Relaxed crystal structures

Fe2PdBr8 (C2/m), relaxed in r2SCAN+U+rVV10:
{"group": "C2/m", "cell": {"a": 12.549, "b": 7.686, "c": 7.014, "beta": 94.32}, "sites": [["Fe", "4i", 0.205, 0, 0.3338], ["Pd", "2a", 0, 0, 0], ["Br", "4i", 0.1565, 0, 0.6456], ["Br", "4i", 0.3861, 0, 0.3157], ["Br", "8j", 0.1166, 0.2302, 0.1459]]}

Fe2OBr4 (C2/m), relaxed in r2SCAN+U+rVV10:
{"group": "C2/m", "cell": {"a": 12.765, "b": 3.566, "c": 9.252, "beta": 125.29}, "sites": [["O", "2a", 0, 0, 0], ["Fe", "4i", 0.1413, 0, 0.2169], ["Br", "4i", 0.7748, 0, 0.2012], ["Br", "4i", 0.5886, 0, 0.3635]]}

Fe2OBr4 (C2/m), relaxed in r2SCAN+U:
{"group": "C2/m", "cell": {"a": 13.308, "b": 3.556, "c": 9.663, "beta": 124.79}, "sites": [["O", "2a", 0, 0, 0], ["Fe", "4i", 0.1329, 0, 0.2074], ["Br", "4i", 0.7663, 0, 0.2019], ["Br", "4i", 0.5863, 0, 0.3527]]}

Fe2OBr4 (C2/m), relaxed in r2SCAN+U+rVV10:
{"group": "C2/m", "cell": {"a": 5.896, "b": 11.855, "c": 5.9, "beta": 107.06}, "sites": [["Fe", "4i", 0.1839, 0, 0.8139], ["O", "2a", 0, 0, 0], ["Br", "4g", 0, 0.3555, 0], ["Br", "4h", 0, 0.1446, 0.5]]}
